Relaxed surfaces of V2TiO6 (P42/mnm)

Miller indices refer to the conventional cell with roughly a = 4.5 Å, c = 8.8 Å. A slab's termination, or an adsorbate's site, needn't be the most stable one. Unless it was free, the lattice is the bulk crystal's, which may come from another functional.

A (110) slab with OH added as an adsorbate (1 H, 37 O, 6 Ti and 12 V atoms, net moment 11 μB), relaxed in r2SCAN+U with the first 18 atoms held:
56
Lattice="6.3629 0 0 0 8.9163 0 0 0 23.648" pbc="T T F"
O 0.001 0.081 6.035
O 0.002 3.034 6.083
O 0.003 6.149 6.184
V 0.001 1.725 7.073
V 6.362 7.739 7.138
O 1.973 1.545 7.176
O 4.394 1.546 7.177
O 1.992 4.513 7.164
O 4.372 4.512 7.158
O 1.971 7.482 7.166
O 4.398 7.486 7.166
Ti 0.001 4.751 7.272
Ti 3.18 0.05 7.505
V 3.184 3.023 7.533
V 3.182 5.981 7.554
O 0.004 8.758 8.533
O 0.002 2.919 8.644
O 6.362 5.86 8.746
O 3.186 5.924 9.248
O 3.189 2.982 9.265
O 3.188 8.914 9.308
V 0.006 2.898 10.403
V 3.177 7.449 10.549
O 1.252 1.426 10.569
O 5.119 1.424 10.579
V 3.184 1.503 10.636
O 1.267 4.4 10.6
O 5.105 4.404 10.61
V 0.002 5.87 10.606
O 1.341 7.351 10.572
O 5.028 7.355 10.589
Ti 3.186 4.287 10.77
Ti 0 8.897 10.782
O 3.168 8.855 11.831
O 3.17 5.916 11.861
O 3.189 2.951 11.985
O 0.017 5.903 12.493
O 0.019 2.923 12.553
O 0.02 8.831 12.576
V 3.18 5.904 13.598
Ti 3.177 8.886 13.634
Ti 0 4.383 13.687
O 4.41 1.37 13.911
O 4.408 4.493 13.923
O 4.401 7.367 13.932
O 1.958 1.407 13.982
V 6.359 1.52 14.019
O 1.969 4.466 13.976
O 1.962 7.363 13.957
V 3.182 2.918 14.132
V 0.001 7.39 14.12
O 6.318 2.854 15.042
O 6.362 6.02 15.043
O 6.356 8.787 15.073
O 3.414 2.938 15.867
H 4.319 3.007 16.208

A (110) slab with O added as an adsorbate (37 O, 6 Ti and 12 V atoms, net moment 10 μB), relaxed in r2SCAN+U with the first 18 atoms held:
55
Lattice="6.3629 0 0 0 8.9163 0 0 0 23.648" pbc="T T F"
O 0.001 0.081 6.035
O 0.002 3.034 6.083
O 0.003 6.149 6.184
V 0.001 1.725 7.073
V 6.362 7.739 7.138
O 1.973 1.545 7.176
O 4.394 1.546 7.177
O 1.992 4.513 7.164
O 4.372 4.512 7.158
O 1.971 7.482 7.166
O 4.398 7.486 7.166
Ti 0.001 4.751 7.272
Ti 3.18 0.05 7.505
V 3.184 3.023 7.533
V 3.182 5.981 7.554
O 0.004 8.758 8.533
O 0.002 2.919 8.644
O 6.362 5.86 8.746
O 3.182 5.937 9.248
O 3.181 2.976 9.254
O 3.182 8.899 9.313
V 0 2.896 10.401
O 1.24 1.415 10.568
O 5.117 1.417 10.569
V 3.178 1.5 10.626
O 1.255 4.402 10.601
O 5.106 4.404 10.603
V 6.358 5.86 10.602
O 1.341 7.343 10.601
O 5.024 7.346 10.601
V 3.174 7.444 10.564
Ti 3.179 4.279 10.766
Ti 6.355 8.903 10.783
O 3.178 2.938 11.914
O 3.183 5.899 11.9
O 3.182 8.857 11.858
O 0.003 5.881 12.515
O 0.002 2.921 12.561
O 0.003 8.846 12.587
V 3.183 5.88 13.626
Ti 0.002 4.362 13.706
Ti 3.177 8.889 13.651
O 1.98 1.439 13.992
O 4.38 1.439 13.995
V 6.362 1.513 14.038
O 1.975 4.417 13.997
O 4.389 4.417 13.998
O 1.973 7.36 13.955
O 4.393 7.361 13.952
V 6.36 7.375 14.117
V 3.183 2.91 14.34
O 6.362 2.842 15.044
O 0.002 6.014 15.047
O 6.362 8.778 15.066
O 3.179 2.924 15.899

A (110) slab with O added as an adsorbate (37 O, 6 Ti and 12 V atoms, net moment 10 μB), relaxed in r2SCAN+U with the first 18 atoms held:
55
Lattice="6.3629 0 0 0 8.9163 0 0 0 23.648" pbc="T T F"
O 0.001 0.081 6.035
O 0.002 3.034 6.083
O 0.003 6.149 6.184
V 0.001 1.725 7.073
V 6.362 7.739 7.138
O 1.973 1.545 7.176
O 4.394 1.546 7.177
O 1.992 4.513 7.164
O 4.372 4.512 7.158
O 1.971 7.482 7.166
O 4.398 7.486 7.166
Ti 0.001 4.751 7.272
Ti 3.18 0.05 7.505
V 3.184 3.023 7.533
V 3.182 5.981 7.554
O 0.004 8.758 8.533
O 0.002 2.919 8.644
O 6.362 5.86 8.746
O 3.183 5.935 9.246
O 3.182 2.974 9.26
O 3.183 8.91 9.313
V 0.001 2.9 10.402
O 1.241 1.419 10.584
O 5.12 1.42 10.583
V 3.179 1.503 10.639
O 1.259 4.405 10.605
O 5.105 4.407 10.606
V 6.361 5.868 10.596
O 1.343 7.343 10.584
O 5.024 7.346 10.585
V 3.177 7.457 10.56
Ti 3.181 4.278 10.761
Ti 6.358 8.899 10.776
O 3.181 2.958 11.941
O 3.181 5.914 11.887
O 3.184 8.849 11.85
O 0.005 5.903 12.497
O 0.002 2.943 12.563
O 0.004 8.798 12.576
V 3.175 5.891 13.613
Ti 3.187 0.011 13.659
Ti 6.358 4.39 13.701
O 1.992 7.284 13.95
O 4.385 7.287 13.943
O 1.946 1.343 13.969
O 4.425 1.346 13.975
V 0.005 1.518 14.041
O 1.974 4.592 13.958
O 4.398 4.594 13.965
V 6.36 7.372 14.091
V 3.187 2.92 14.301
O 0.005 2.877 15.024
O 0.007 6.016 15.035
O 0.006 8.755 15.054
O 3.18 2.958 15.866

A (110) slab with O added as an adsorbate (37 O, 6 Ti and 12 V atoms, net moment 10 μB), relaxed in r2SCAN+U with the first 18 atoms held:
55
Lattice="6.3629 0 0 0 8.9163 0 0 0 23.648" pbc="T T F"
O 0.001 0.081 6.035
O 0.002 3.034 6.083
O 0.003 6.149 6.184
V 0.001 1.725 7.073
V 6.362 7.739 7.138
O 1.973 1.545 7.176
O 4.394 1.546 7.177
O 1.992 4.513 7.164
O 4.372 4.512 7.158
O 1.971 7.482 7.166
O 4.398 7.486 7.166
Ti 0.001 4.751 7.272
Ti 3.18 0.05 7.505
V 3.184 3.023 7.533
V 3.182 5.981 7.554
O 0.004 8.758 8.533
O 0.002 2.919 8.644
O 6.362 5.86 8.746
O 3.183 5.94 9.247
O 3.183 0.001 9.311
O 3.182 2.994 9.257
V 0.001 2.897 10.375
O 1.235 1.417 10.584
O 5.123 1.42 10.585
V 3.176 1.517 10.631
O 1.251 4.382 10.614
O 5.112 4.383 10.616
V 6.358 5.852 10.611
O 1.342 7.354 10.579
O 5.027 7.357 10.579
V 3.172 7.463 10.575
Ti 6.351 8.885 10.74
Ti 3.18 4.305 10.8
O 3.179 2.954 11.936
O 3.184 5.936 11.894
O 3.183 8.877 11.858
O 0.004 5.884 12.471
O 0.002 2.886 12.63
O 0 8.767 12.574
V 3.182 5.992 13.643
Ti 3.178 0.082 13.663
Ti 0.002 4.703 13.913
O 1.88 1.45 13.996
O 4.487 1.447 13.999
V 0 1.812 13.977
O 1.961 4.6 14.045
O 4.409 4.598 14.039
O 1.964 7.487 13.98
O 4.405 7.488 13.989
V 6.358 7.659 14.112
V 3.186 3.033 14.386
O 0.007 6.175 15.037
O 0.004 0.031 15.113
O 0.001 3.002 15.107
O 3.185 2.951 15.95

A (110) slab with O2H added as an adsorbate (1 H, 38 O, 6 Ti and 12 V atoms, net moment 11 μB), relaxed in r2SCAN+U with the first 18 atoms held:
57
Lattice="6.3629 0 0 0 8.9163 0 0 0 23.648" pbc="T T F"
O 0.001 0.081 6.035
O 0.002 3.034 6.083
O 0.003 6.149 6.184
V 0.001 1.725 7.073
V 6.362 7.739 7.138
O 1.973 1.545 7.176
O 4.394 1.546 7.177
O 1.992 4.513 7.164
O 4.372 4.512 7.158
O 1.971 7.482 7.166
O 4.398 7.486 7.166
Ti 0.001 4.751 7.272
Ti 3.18 0.05 7.505
V 3.184 3.023 7.533
V 3.182 5.981 7.554
O 0.004 8.758 8.533
O 0.002 2.919 8.644
O 6.362 5.86 8.746
O 3.184 5.922 9.249
O 3.184 0.001 9.307
O 3.183 2.982 9.264
V 0.001 2.901 10.401
O 1.245 1.427 10.581
O 5.115 1.43 10.583
V 3.176 1.505 10.635
O 1.266 4.399 10.598
O 5.099 4.401 10.601
V 6.357 5.872 10.615
O 1.341 7.352 10.577
O 5.028 7.355 10.581
V 3.172 7.454 10.553
Ti 3.179 4.305 10.758
Ti 6.352 8.897 10.785
O 3.18 8.856 11.833
O 3.184 5.919 11.865
O 3.18 2.962 11.979
O 0.006 5.894 12.482
O 0.007 2.944 12.565
O 0.006 8.812 12.579
V 3.185 5.924 13.605
Ti 3.171 8.906 13.641
Ti 0.007 4.391 13.715
O 1.948 1.404 13.913
O 4.419 1.403 13.899
V 6.362 1.539 14.027
V 3.193 2.934 14.046
O 1.977 4.491 13.989
O 4.4 4.493 13.975
O 1.966 7.378 13.951
O 4.404 7.378 13.951
V 6.356 7.415 14.121
O 6.361 2.863 15.046
O 0.007 6.033 15.036
O 6.361 8.804 15.083
O 3.215 2.776 15.844
O 3.233 1.476 16.386
H 3.313 1.671 17.331

A (110) slab with O2H added as an adsorbate (1 H, 38 O, 6 Ti and 12 V atoms, net moment 11 μB), relaxed in r2SCAN+U with the first 18 atoms held:
57
Lattice="6.3629 0 0 0 8.9163 0 0 0 23.648" pbc="T T F"
O 0.001 0.081 6.035
O 0.002 3.034 6.083
O 0.003 6.149 6.184
V 0.001 1.725 7.073
V 6.362 7.739 7.138
O 1.973 1.545 7.176
O 4.394 1.546 7.177
O 1.992 4.513 7.164
O 4.372 4.512 7.158
O 1.971 7.482 7.166
O 4.398 7.486 7.166
Ti 0.001 4.751 7.272
Ti 3.18 0.05 7.505
V 3.184 3.023 7.533
V 3.182 5.981 7.554
O 0.004 8.758 8.533
O 0.002 2.919 8.644
O 6.362 5.86 8.746
O 3.183 5.924 9.249
O 3.183 0 9.308
O 3.183 2.98 9.264
V 0.001 2.903 10.405
O 1.245 1.428 10.582
O 5.115 1.429 10.585
V 3.179 1.502 10.637
O 1.266 4.406 10.594
O 5.097 4.408 10.595
V 6.356 5.874 10.609
O 1.339 7.347 10.576
O 5.028 7.351 10.579
V 3.172 7.456 10.56
Ti 3.178 4.312 10.749
Ti 6.355 8.896 10.78
O 3.178 8.851 11.832
O 3.184 5.92 11.873
O 3.183 2.971 11.973
O 0.004 5.892 12.492
O 0.008 2.964 12.551
O 0.009 8.798 12.571
V 3.181 5.93 13.613
Ti 3.182 0.003 13.651
Ti 0.001 4.405 13.72
O 4.43 1.406 13.828
O 1.944 1.414 13.875
V 0.002 1.547 13.997
V 3.188 2.937 14.024
O 1.975 4.488 14
O 4.393 4.493 13.996
O 1.964 7.381 13.955
O 4.401 7.382 13.956
V 6.361 7.42 14.124
O 6.353 2.851 15.037
O 0.004 6.04 15.044
O 6.352 8.815 15.077
O 3.284 2.65 15.811
O 3.247 1.314 16.267
H 4.04 1.287 16.829

A (110) slab with O2H added as an adsorbate (1 H, 38 O, 6 Ti and 12 V atoms, net moment 11 μB), relaxed in r2SCAN+U with the first 18 atoms held:
57
Lattice="6.3629 0 0 0 8.9163 0 0 0 23.648" pbc="T T F"
O 0.001 0.081 6.035
O 0.002 3.034 6.083
O 0.003 6.149 6.184
V 0.001 1.725 7.073
V 6.362 7.739 7.138
O 1.973 1.545 7.176
O 4.394 1.546 7.177
O 1.992 4.513 7.164
O 4.372 4.512 7.158
O 1.971 7.482 7.166
O 4.398 7.486 7.166
Ti 0.001 4.751 7.272
Ti 3.18 0.05 7.505
V 3.184 3.023 7.533
V 3.182 5.981 7.554
O 0.004 8.758 8.533
O 0.002 2.919 8.644
O 6.362 5.86 8.746
O 3.185 5.926 9.248
O 3.184 0.001 9.309
O 3.185 2.98 9.264
V 0.003 2.903 10.404
O 1.247 1.429 10.582
O 5.117 1.43 10.586
V 3.181 1.502 10.638
O 1.268 4.406 10.592
O 5.1 4.407 10.595
V 6.361 5.874 10.606
O 1.34 7.347 10.574
O 5.029 7.352 10.58
V 3.176 7.457 10.561
Ti 3.183 4.311 10.749
Ti 6.358 8.894 10.777
O 3.178 8.852 11.835
O 3.184 5.921 11.873
O 3.185 2.973 11.973
O 0.006 5.889 12.49
O 0.011 2.966 12.553
O 0.013 8.797 12.567
V 3.184 5.932 13.612
Ti 3.184 0.006 13.655
Ti 0.004 4.411 13.717
O 4.435 1.409 13.829
O 1.945 1.417 13.872
V 0.005 1.553 13.994
V 3.19 2.942 14.027
O 1.979 4.489 14
O 4.396 4.497 13.994
O 1.967 7.384 13.957
O 4.405 7.384 13.953
V 0.001 7.424 14.121
O 6.355 2.851 15.039
O 0.007 6.043 15.04
O 6.357 8.818 15.075
O 3.29 2.648 15.811
O 3.268 1.312 16.268
H 4.102 1.277 16.765

A (110) slab with O2H added as an adsorbate (1 H, 38 O, 6 Ti and 12 V atoms, net moment 11 μB), relaxed in r2SCAN+U with the first 18 atoms held:
57
Lattice="6.3629 0 0 0 8.9163 0 0 0 23.648" pbc="T T F"
O 0.001 0.081 6.035
O 0.002 3.034 6.083
O 0.003 6.149 6.184
V 0.001 1.725 7.073
V 6.362 7.739 7.138
O 1.973 1.545 7.176
O 4.394 1.546 7.177
O 1.992 4.513 7.164
O 4.372 4.512 7.158
O 1.971 7.482 7.166
O 4.398 7.486 7.166
Ti 0.001 4.751 7.272
Ti 3.18 0.05 7.505
V 3.184 3.023 7.533
V 3.182 5.981 7.554
O 0.004 8.758 8.533
O 0.002 2.919 8.644
O 6.362 5.86 8.746
O 3.179 5.923 9.245
O 3.175 0.002 9.307
O 3.178 2.983 9.267
V 6.358 2.899 10.401
V 3.178 7.448 10.546
O 1.246 1.429 10.582
O 5.114 1.419 10.567
V 3.18 1.506 10.643
O 1.258 4.4 10.619
O 5.096 4.402 10.596
V 6.356 5.87 10.597
O 1.336 7.344 10.583
O 5.027 7.361 10.57
Ti 3.178 4.28 10.785
Ti 6.362 8.898 10.777
O 3.173 8.849 11.824
O 3.207 5.919 11.852
O 3.201 2.942 11.999
O 6.319 2.924 12.549
O 6.321 5.905 12.496
O 0.011 8.829 12.575
V 3.162 5.912 13.591
Ti 3.168 8.893 13.628
Ti 6.342 4.384 13.669
O 1.936 4.49 13.836
O 1.945 1.4 13.943
O 4.414 1.37 13.904
O 1.954 7.362 13.94
O 4.396 7.374 13.942
V 6.35 1.5 14.008
O 4.361 4.487 14.035
V 6.338 7.381 14.118
V 3.181 2.928 14.174
O 0.039 2.842 15.037
O 0.006 6.013 15.043
O 6.356 8.784 15.072
O 3.528 2.437 15.891
H 1.667 2.925 16.146
O 2.518 3.421 16.106

A (110) slab (36 O, 6 Ti and 12 V atoms, net moment 12 μB), relaxed in r2SCAN+U with the first 18 atoms held:
54
Lattice="6.3629 0 0 0 8.9163 0 0 0 23.648" pbc="T T F"
O 0.001 0.081 6.035
O 0.002 3.034 6.083
O 0.003 6.149 6.184
V 0.001 1.725 7.073
V 6.362 7.739 7.138
O 1.973 1.545 7.176
O 4.394 1.546 7.177
O 1.992 4.513 7.164
O 4.372 4.512 7.158
O 1.971 7.482 7.166
O 4.398 7.486 7.166
Ti 0.001 4.751 7.272
Ti 3.18 0.05 7.505
V 3.184 3.023 7.533
V 3.182 5.981 7.554
O 0.004 8.758 8.533
O 0.002 2.919 8.644
O 6.362 5.86 8.746
O 3.183 2.983 9.257
O 3.183 5.932 9.261
O 3.184 8.905 9.307
V 0 2.902 10.4
O 1.246 1.43 10.587
O 5.115 1.432 10.589
V 3.178 1.496 10.606
O 1.269 4.396 10.596
O 5.094 4.397 10.597
V 6.357 5.879 10.645
O 1.34 7.358 10.595
O 5.028 7.363 10.597
V 3.173 7.464 10.583
Ti 3.178 4.372 10.696
Ti 6.355 8.899 10.806
O 3.181 8.882 11.846
O 3.18 2.974 11.924
O 3.186 5.917 11.877
O 6.361 5.88 12.483
O 0.003 2.936 12.594
O 0.008 8.83 12.599
V 3.183 5.914 13.635
Ti 3.183 8.898 13.67
V 3.184 2.925 13.783
Ti 0.002 4.37 13.767
O 1.959 1.38 14.031
O 4.415 1.374 14.014
O 1.964 4.495 14.012
O 4.395 4.488 14.031
O 1.962 7.372 13.964
O 4.41 7.375 13.958
V 0.001 1.525 14.074
V 0 7.409 14.145
O 0.001 2.872 15.08
O 0.005 6.034 15.06
O 0.002 8.786 15.117

A (110) slab with OH added as an adsorbate (1 H, 37 O, 6 Ti and 12 V atoms, net moment 11 μB), relaxed in r2SCAN+U with the first 18 atoms held:
56
Lattice="6.3629 0 0 0 8.9163 0 0 0 23.648" pbc="T T F"
O 0.001 0.081 6.035
O 0.002 3.034 6.083
O 0.003 6.149 6.184
V 0.001 1.725 7.073
V 6.362 7.739 7.138
O 1.973 1.545 7.176
O 4.394 1.546 7.177
O 1.992 4.513 7.164
O 4.372 4.512 7.158
O 1.971 7.482 7.166
O 4.398 7.486 7.166
Ti 0.001 4.751 7.272
Ti 3.18 0.05 7.505
V 3.184 3.023 7.533
V 3.182 5.981 7.554
O 0.004 8.758 8.533
O 0.002 2.919 8.644
O 6.362 5.86 8.746
O 3.185 0.003 9.308
O 3.185 2.972 9.263
O 3.184 5.943 9.251
V 0.003 2.914 10.376
O 1.247 1.442 10.582
O 5.127 1.441 10.587
O 1.266 4.402 10.588
O 5.098 4.397 10.595
V 0.002 5.897 10.611
O 1.327 7.373 10.585
O 5.043 7.38 10.588
V 3.189 1.475 10.689
Ti 3.183 4.395 10.658
V 3.186 7.553 10.664
Ti 0.01 8.898 10.731
O 3.174 3.038 11.938
O 3.182 5.948 11.869
O 3.185 8.908 11.896
O 6.35 5.869 12.459
O 0.018 2.925 12.601
O 0.026 8.801 12.577
V 3.171 6.005 13.61
V 3.178 3.037 13.773
O 4.514 1.499 13.885
V 6.332 1.829 13.926
Ti 0.002 4.705 13.925
O 1.941 7.446 13.926
O 4.443 7.439 13.909
O 1.892 1.53 13.985
O 1.949 4.591 14.012
Ti 3.154 0.057 14.11
O 4.374 4.568 14.06
V 6.338 7.662 14.074
O 0.003 6.169 15.03
O 6.345 0.032 15.094
O 6.34 3.015 15.086
O 3.313 0.049 15.909
H 4.144 8.833 16.378

A (110) slab with OH added as an adsorbate (1 H, 37 O, 6 Ti and 12 V atoms, net moment 11 μB), relaxed in r2SCAN+U with the first 18 atoms held:
56
Lattice="6.3629 0 0 0 8.9163 0 0 0 23.648" pbc="T T F"
O 0.001 0.081 6.035
O 0.002 3.034 6.083
O 0.003 6.149 6.184
V 0.001 1.725 7.073
V 6.362 7.739 7.138
O 1.973 1.545 7.176
O 4.394 1.546 7.177
O 1.992 4.513 7.164
O 4.372 4.512 7.158
O 1.971 7.482 7.166
O 4.398 7.486 7.166
Ti 0.001 4.751 7.272
Ti 3.18 0.05 7.505
V 3.184 3.023 7.533
V 3.182 5.981 7.554
O 0.004 8.758 8.533
O 0.002 2.919 8.644
O 6.362 5.86 8.746
O 3.184 2.968 9.258
O 3.184 5.949 9.261
O 3.184 8.903 9.306
V 0.002 2.91 10.407
O 1.249 1.446 10.572
O 5.115 1.449 10.575
O 1.282 4.408 10.572
Ti 3.179 4.448 10.577
O 5.081 4.408 10.578
V 6.359 5.913 10.623
O 1.329 7.371 10.602
O 5.043 7.373 10.606
V 3.182 1.45 10.677
V 3.175 7.547 10.675
Ti 6.361 8.913 10.79
O 3.171 3.023 11.911
O 3.178 5.915 11.868
O 3.185 8.907 11.887
O 0.005 5.865 12.468
O 0.011 2.984 12.559
O 0.013 8.867 12.588
V 3.18 2.968 13.641
V 3.185 5.933 13.609
Ti 0.005 4.415 13.761
O 4.395 1.522 13.907
O 1.945 7.367 13.903
O 4.425 7.361 13.87
O 1.97 1.515 13.963
V 6.358 1.587 14.009
O 1.978 4.472 14.024
O 4.38 4.468 14.02
Ti 3.179 0.005 14.146
V 0 7.443 14.099
O 6.357 6.055 15.02
O 6.353 2.891 15.056
O 6.337 8.821 15.072
O 3.317 8.851 15.937
H 4.142 8.801 16.432

A (110) slab (36 O, 6 Ti and 12 V atoms, net moment 12 μB), relaxed in r2SCAN+U with the first 18 atoms held:
54
Lattice="6.3629 0 0 0 8.9163 0 0 0 23.648" pbc="T T F"
O 0.001 0.081 6.035
O 0.002 3.034 6.083
O 0.003 6.149 6.184
V 0.001 1.725 7.073
V 6.362 7.739 7.138
O 1.973 1.545 7.176
O 4.394 1.546 7.177
O 1.992 4.513 7.164
O 4.372 4.512 7.158
O 1.971 7.482 7.166
O 4.398 7.486 7.166
Ti 0.001 4.751 7.272
Ti 3.18 0.05 7.505
V 3.184 3.023 7.533
V 3.182 5.981 7.554
O 0.004 8.758 8.533
O 0.002 2.919 8.644
O 6.362 5.86 8.746
O 3.182 2.999 9.248
O 3.181 5.939 9.274
O 3.186 8.898 9.301
V 6.36 2.911 10.4
O 1.246 1.439 10.586
O 5.109 1.436 10.592
V 3.174 1.497 10.572
O 1.271 4.388 10.593
O 5.084 4.392 10.589
V 6.346 5.893 10.637
O 1.332 7.372 10.596
O 5.041 7.382 10.6
V 3.162 7.455 10.617
Ti 3.171 4.485 10.699
Ti 6.351 8.908 10.813
O 3.177 8.904 11.843
O 3.182 2.975 11.92
O 3.187 5.933 11.884
O 6.358 5.862 12.463
O 6.334 2.96 12.598
O 0.036 8.859 12.614
V 3.166 2.954 13.673
Ti 3.189 8.91 13.665
Ti 6.361 4.414 13.763
V 3.177 5.931 13.755
O 4.458 7.498 13.937
O 1.978 1.479 14.011
O 4.389 1.475 14.004
O 1.941 4.384 13.999
O 1.972 7.454 14.011
V 6.359 1.598 14.081
O 4.366 4.427 14.084
V 6.351 7.504 14.161
O 0.003 6.071 15.021
O 6.356 2.904 15.106
O 0.011 8.858 15.152

A (110) slab with O added as an adsorbate (37 O, 6 Ti and 12 V atoms, net moment 10 μB), relaxed in r2SCAN+U with the first 18 atoms held:
55
Lattice="6.3629 0 0 0 8.9163 0 0 0 23.648" pbc="T T F"
O 0.001 0.081 6.035
O 0.002 3.034 6.083
O 0.003 6.149 6.184
V 0.001 1.725 7.073
V 6.362 7.739 7.138
O 1.973 1.545 7.176
O 4.394 1.546 7.177
O 1.992 4.513 7.164
O 4.372 4.512 7.158
O 1.971 7.482 7.166
O 4.398 7.486 7.166
Ti 0.001 4.751 7.272
Ti 3.18 0.05 7.505
V 3.184 3.023 7.533
V 3.182 5.981 7.554
O 0.004 8.758 8.533
O 0.002 2.919 8.644
O 6.362 5.86 8.746
O 3.183 2.966 9.239
O 3.173 0.008 9.31
O 3.182 5.935 9.269
V 0.003 2.911 10.419
O 1.26 1.43 10.554
O 5.086 1.45 10.552
O 1.274 4.395 10.564
O 5.094 4.392 10.579
V 6.338 5.891 10.637
O 1.339 7.391 10.577
V 3.15 7.439 10.611
O 5.024 7.381 10.57
Ti 3.17 4.431 10.651
Ti 6.324 -0.001 10.753
V 3.166 1.299 10.762
O 3.163 2.918 11.847
O 3.178 5.911 11.834
O 3.199 0.017 11.863
O 0.024 5.896 12.432
O 0.05 2.975 12.545
O 6.303 8.845 12.546
V 3.192 2.943 13.637
V 3.224 5.955 13.683
Ti 0.012 4.434 13.796
O 1.905 7.391 13.846
O 4.427 4.436 13.884
V 0.016 1.628 14.009
O 1.967 1.569 13.962
O 4.408 1.591 13.976
O 2.018 4.515 14.024
O 4.376 7.241 13.953
V 0.116 7.462 14.058
Ti 3.199 0.018 14.415
O 0.011 2.947 15.047
O 0.002 6.04 14.965
O 6.353 8.847 15.006
O 3.154 8.845 16.018

A (110) slab with O added as an adsorbate (37 O, 6 Ti and 12 V atoms, net moment 10 μB), relaxed in r2SCAN+U with the first 18 atoms held:
55
Lattice="6.3629 0 0 0 8.9163 0 0 0 23.648" pbc="T T F"
O 0.001 0.081 6.035
O 0.002 3.034 6.083
O 0.003 6.149 6.184
V 0.001 1.725 7.073
V 6.362 7.739 7.138
O 1.973 1.545 7.176
O 4.394 1.546 7.177
O 1.992 4.513 7.164
O 4.372 4.512 7.158
O 1.971 7.482 7.166
O 4.398 7.486 7.166
Ti 0.001 4.751 7.272
Ti 3.18 0.05 7.505
V 3.184 3.023 7.533
V 3.182 5.981 7.554
O 0.004 8.758 8.533
O 0.002 2.919 8.644
O 6.362 5.86 8.746
O 3.178 2.98 9.242
O 3.177 5.938 9.262
O 3.172 8.9 9.31
V 6.339 2.949 10.428
O 5.051 1.474 10.54
O 1.299 1.452 10.55
O 1.267 4.406 10.563
O 5.084 4.404 10.572
Ti 3.151 4.462 10.645
V 6.322 5.913 10.626
O 1.298 7.406 10.581
O 5.045 7.387 10.568
V 3.104 1.388 10.65
V 3.092 7.487 10.676
Ti 6.242 8.884 10.753
O 3.16 2.934 11.847
O 3.169 5.921 11.844
O 3.221 8.906 11.815
O 0.015 5.891 12.436
O 0.042 2.964 12.505
O 6.295 8.873 12.536
V 3.185 2.929 13.629
V 3.225 5.938 13.693
Ti 0.011 4.429 13.785
O 1.895 7.375 13.813
O 1.962 1.557 13.913
O 4.429 4.419 13.886
O 4.38 7.223 13.946
V 0.013 1.608 13.976
O 4.41 1.589 13.964
O 2.011 4.505 14.017
V 0.117 7.438 14.05
Ti 3.199 0.008 14.343
O 0.021 2.929 15.016
O 0.009 6.022 14.968
O 6.355 8.83 14.988
O 3.129 8.833 15.948

A (110) slab with O added as an adsorbate (37 O, 6 Ti and 12 V atoms, net moment 10 μB), relaxed in r2SCAN+U with the first 18 atoms held:
55
Lattice="6.3629 0 0 0 8.9163 0 0 0 23.648" pbc="T T F"
O 0.001 0.081 6.035
O 0.002 3.034 6.083
O 0.003 6.149 6.184
V 0.001 1.725 7.073
V 6.362 7.739 7.138
O 1.973 1.545 7.176
O 4.394 1.546 7.177
O 1.992 4.513 7.164
O 4.372 4.512 7.158
O 1.971 7.482 7.166
O 4.398 7.486 7.166
Ti 0.001 4.751 7.272
Ti 3.18 0.05 7.505
V 3.184 3.023 7.533
V 3.182 5.981 7.554
O 0.004 8.758 8.533
O 0.002 2.919 8.644
O 6.362 5.86 8.746
O 3.182 2.972 9.262
O 3.182 5.936 9.261
O 3.176 8.912 9.3
V 6.362 2.908 10.404
O 1.243 1.454 10.59
O 5.112 1.455 10.581
O 1.279 4.409 10.588
Ti 3.173 4.437 10.585
O 5.082 4.41 10.589
V 6.347 5.915 10.617
O 1.321 7.369 10.599
O 5.042 7.372 10.597
V 3.177 1.445 10.69
V 3.162 7.554 10.66
Ti 6.349 8.91 10.801
O 3.18 3.023 11.928
O 3.187 5.927 11.88
O 3.191 8.899 11.856
O 0.005 5.885 12.48
O 0 2.985 12.604
O 6.359 8.83 12.589
V 3.214 5.986 13.616
V 3.169 2.972 13.663
Ti 0.024 4.444 13.768
O 4.417 7.246 13.893
O 1.959 7.251 13.903
O 1.952 1.591 13.981
O 4.403 1.594 13.981
O 1.985 4.535 14
O 4.361 4.553 14.002
V 6.355 1.633 14.073
V 0.035 7.433 14.088
Ti 3.18 0.034 14.321
O 6.359 6.059 15.031
O 0.006 8.842 15.027
O 6.356 2.951 15.093
O 3.176 8.82 15.925

A (110) slab with O added as an adsorbate (37 O, 6 Ti and 12 V atoms, net moment 10 μB), relaxed in r2SCAN+U with the first 18 atoms held:
55
Lattice="6.3629 0 0 0 8.9163 0 0 0 23.648" pbc="T T F"
O 0.001 0.081 6.035
O 0.002 3.034 6.083
O 0.003 6.149 6.184
V 0.001 1.725 7.073
V 6.362 7.739 7.138
O 1.973 1.545 7.176
O 4.394 1.546 7.177
O 1.992 4.513 7.164
O 4.372 4.512 7.158
O 1.971 7.482 7.166
O 4.398 7.486 7.166
Ti 0.001 4.751 7.272
Ti 3.18 0.05 7.505
V 3.184 3.023 7.533
V 3.182 5.981 7.554
O 0.004 8.758 8.533
O 0.002 2.919 8.644
O 6.362 5.86 8.746
O 3.18 2.992 9.248
O 3.179 5.952 9.25
O 3.182 8.853 9.324
V 0 2.925 10.422
O 1.25 1.427 10.577
O 5.096 1.448 10.571
V 3.167 1.475 10.573
O 1.281 4.411 10.568
O 5.085 4.41 10.581
Ti 3.17 4.506 10.631
V 6.343 5.917 10.629
O 1.336 7.415 10.599
O 5.024 7.397 10.588
V 3.157 7.606 10.784
Ti 6.331 8.913 10.792
O 3.18 6.006 11.819
O 3.165 2.982 11.851
O 3.195 8.832 11.892
O 0.022 5.905 12.434
O 0.043 2.975 12.539
O 6.297 8.848 12.584
V 3.192 2.947 13.61
V 3.219 5.966 13.7
Ti 0.006 4.437 13.781
O 4.423 4.451 13.87
O 1.898 7.394 13.877
V 0.012 1.626 14.014
O 1.962 1.565 13.954
O 4.399 1.585 13.976
O 2.018 4.528 14.003
O 4.369 7.245 13.987
V 0.11 7.466 14.086
Ti 3.185 0.035 14.441
O 0.008 2.956 15.041
O 6.361 6.033 14.977
O 6.35 8.846 15.04
O 3.139 8.879 16.046
